Relaxed structures: P-6m2 WN(0001) on Pbcm PbO(100)

4 cells of WN(0001) on 1 of PbO(100), with [10-10] along [001]; the film is strained by −3.3% and −4.1% in the plane and +2.8% along its normal. The learned potential PET-MAD placed the film on the substrate, for up to three pairs of terminations. DFT then relaxed up to 6 Å on each side of the interface, with the rest of the substrate held and the rest of the film rigid, and the same atoms of each slab alone.

The interface (16 N, 16 O, 16 Pb and 16 W atoms), relaxed in r2SCAN+rVV10:
64
Lattice="4.724 0 0 0 5.5022 0 0 0 48" pbc="T T F"
Pb 3.555 2.788 7.412
Pb 1.193 5.42 7.41
O 1.194 3.232 7.976
O 3.555 4.978 7.974
O 1.192 0.485 9.565
O 3.557 2.225 9.568
Pb 3.558 0.038 10.13
Pb 1.196 2.67 10.133
Pb 3.543 2.809 13.341
Pb 1.181 5.444 13.341
O 1.181 3.254 13.912
O 3.543 4.999 13.912
O 1.181 0.503 15.503
O 3.543 2.248 15.503
Pb 3.543 0.058 16.073
Pb 1.181 2.693 16.073
Pb 3.543 2.809 19.256
Pb 1.181 5.444 19.256
O 1.181 3.254 19.827
O 3.543 4.999 19.827
O 1.181 0.503 21.418
O 3.543 2.248 21.418
Pb 3.543 0.058 21.988
Pb 1.181 2.693 21.988
Pb 1.17 0.018 25.153
Pb 3.532 2.854 25.154
O 1.186 3.329 25.702
O 3.548 5.047 25.703
O 1.187 0.612 27.302
O 3.549 2.264 27.304
Pb 3.527 0.089 27.869
Pb 1.166 2.785 27.869
W 1.178 3.483 30.58
W 3.54 4.9 30.58
W 1.187 0.744 30.669
W 3.549 2.137 30.668
N 2.784 0.742 32.089
N 0.421 2.139 32.088
N 2.759 3.516 32.096
N 0.397 4.867 32.096
W 1.175 0.756 33.558
W 3.538 2.126 33.558
W 1.175 3.507 33.553
W 3.537 4.877 33.553
N 2.739 0.755 35.042
N 0.377 2.127 35.042
N 2.744 3.499 35.053
N 0.382 4.885 35.053
W 1.169 0.753 36.512
W 3.531 2.129 36.512
W 1.169 3.504 36.512
W 3.531 4.88 36.512
N 2.748 0.753 37.927
N 0.386 2.129 37.927
N 2.748 3.504 37.927
N 0.386 4.88 37.927
W 1.175 0.752 39.447
W 3.537 2.128 39.447
W 1.175 3.503 39.447
W 3.537 4.879 39.447
N 2.754 0.753 40.628
N 0.392 2.128 40.628
N 2.754 3.504 40.628
N 0.392 4.879 40.628

The slab of Pbcm PbO(100) alone (16 O and 16 Pb atoms), relaxed in r2SCAN+rVV10:
32
Lattice="4.724 0 0 0 5.5022 0 0 0 33.6" pbc="T T F"
Pb 3.555 2.788 6.545
Pb 1.193 5.42 6.543
O 1.194 3.232 7.109
O 3.555 4.978 7.107
O 1.192 0.485 8.699
O 3.557 2.225 8.701
Pb 3.558 0.038 9.263
Pb 1.196 2.67 9.267
Pb 3.543 2.809 12.475
Pb 1.181 5.444 12.475
O 1.181 3.254 13.045
O 3.543 4.999 13.045
O 1.181 0.503 14.636
O 3.543 2.248 14.636
Pb 3.543 0.058 15.206
Pb 1.181 2.693 15.206
Pb 3.543 2.809 18.39
Pb 1.181 5.444 18.39
O 1.181 3.254 18.96
O 3.543 4.999 18.96
O 1.181 0.503 20.551
O 3.543 2.248 20.551
Pb 3.543 0.058 21.121
Pb 1.181 2.693 21.121
Pb 3.535 2.828 24.335
Pb 1.173 5.451 24.336
O 1.175 3.27 24.915
O 3.537 5.009 24.915
O 1.175 0.517 26.481
O 3.536 2.261 26.482
Pb 3.535 0.079 27.058
Pb 1.172 2.699 27.058

The strained slab of P-6m2 WN(0001) alone (16 N and 16 W atoms), relaxed in r2SCAN+rVV10:
32
Lattice="4.724 0 0 0 5.5022 0 0 0 23.04" pbc="T T F"
W 1.185 0.757 6.501
W 3.548 2.132 6.501
W 1.186 3.508 6.501
W 3.548 4.883 6.501
N 2.764 0.757 7.977
N 0.402 2.132 7.977
N 2.764 3.508 7.977
N 0.402 4.883 7.977
W 1.175 0.757 9.438
W 3.538 2.132 9.438
W 1.175 3.508 9.438
W 3.538 4.883 9.438
N 2.751 0.757 10.927
N 0.389 2.132 10.927
N 2.751 3.508 10.927
N 0.389 4.883 10.927
W 1.174 0.757 12.39
W 3.536 2.132 12.39
W 1.174 3.508 12.39
W 3.536 4.883 12.39
N 2.753 0.756 13.804
N 0.391 2.132 13.804
N 2.753 3.508 13.804
N 0.391 4.883 13.804
W 1.18 0.756 15.324
W 3.542 2.131 15.324
W 1.18 3.507 15.324
W 3.542 4.883 15.324
N 2.759 0.756 16.506
N 0.397 2.132 16.506
N 2.759 3.507 16.506
N 0.397 4.883 16.506

The interface (16 N, 16 O, 16 Pb and 16 W atoms), relaxed in r2SCAN+rVV10:
64
Lattice="4.724 0 0 0 5.5022 0 0 0 46.08" pbc="T T F"
Pb 3.555 2.788 6.612
Pb 1.193 5.42 6.61
O 1.194 3.232 7.176
O 3.555 4.978 7.174
O 1.192 0.485 8.766
O 3.557 2.225 8.768
Pb 3.558 0.038 9.33
Pb 1.196 2.67 9.333
Pb 3.543 2.809 12.541
Pb 1.181 5.444 12.541
O 1.181 3.254 13.112
O 3.543 4.999 13.112
O 1.181 0.503 14.703
O 3.543 2.248 14.703
Pb 3.543 0.058 15.273
Pb 1.181 2.693 15.273
Pb 3.543 2.809 18.457
Pb 1.181 5.444 18.457
O 1.181 3.254 19.027
O 3.543 4.999 19.027
O 1.181 0.503 20.618
O 3.543 2.248 20.618
Pb 3.543 0.058 21.188
Pb 1.181 2.693 21.188
Pb 1.183 0.138 24.365
Pb 3.544 3.01 24.359
O 1.214 3.467 24.901
O 3.578 5.186 24.915
O 1.207 0.688 26.517
O 3.564 2.466 26.514
Pb 3.548 0.266 27.119
Pb 1.18 2.894 27.108
N 4.569 0.976 29.484
N 2.205 2.342 29.488
N 4.587 3.723 29.476
N 2.228 5.097 29.478
W 3 0.967 30.708
W 0.637 2.351 30.709
W 3.001 3.723 30.698
W 0.639 5.098 30.698
N 4.578 0.97 32.197
N 2.216 2.348 32.199
N 4.578 3.726 32.194
N 2.217 5.095 32.194
W 2.998 0.97 33.638
W 0.635 2.349 33.638
W 2.997 3.724 33.64
W 0.635 5.098 33.64
N 4.578 0.972 35.103
N 2.216 2.347 35.103
N 4.578 3.723 35.103
N 2.216 5.099 35.103
W 3.004 0.972 36.588
W 0.642 2.347 36.588
W 3.004 3.723 36.588
W 0.642 5.098 36.588
N 4.581 0.972 38.02
N 2.219 2.348 38.02
N 4.581 3.723 38.02
N 2.219 5.099 38.02
W 3.003 0.976 39.494
W 0.641 2.351 39.494
W 3.003 3.727 39.494
W 0.641 5.102 39.494

The strained slab of P-6m2 WN(0001) alone (16 N and 16 W atoms), relaxed in r2SCAN+rVV10:
32
Lattice="4.724 0 0 0 5.5022 0 0 0 23.04" pbc="T T F"
N 4.593 0.975 6.522
N 2.232 2.35 6.522
N 4.593 3.726 6.522
N 2.232 5.101 6.522
W 3.011 0.974 7.699
W 0.649 2.35 7.699
W 3.011 3.726 7.699
W 0.649 5.101 7.699
N 4.588 0.974 9.222
N 2.226 2.35 9.222
N 4.588 3.726 9.222
N 2.226 5.101 9.222
W 3.006 0.974 10.649
W 0.644 2.35 10.649
W 3.006 3.726 10.649
W 0.644 5.101 10.649
N 4.585 0.975 12.115
N 2.223 2.35 12.115
N 4.585 3.726 12.115
N 2.223 5.101 12.115
W 3.011 0.974 13.6
W 0.649 2.35 13.6
W 3.011 3.725 13.6
W 0.649 5.101 13.6
N 4.588 0.975 15.032
N 2.226 2.35 15.032
N 4.588 3.726 15.032
N 2.226 5.101 15.032
W 3.01 0.978 16.506
W 0.648 2.354 16.506
W 3.01 3.729 16.506
W 0.648 5.105 16.506
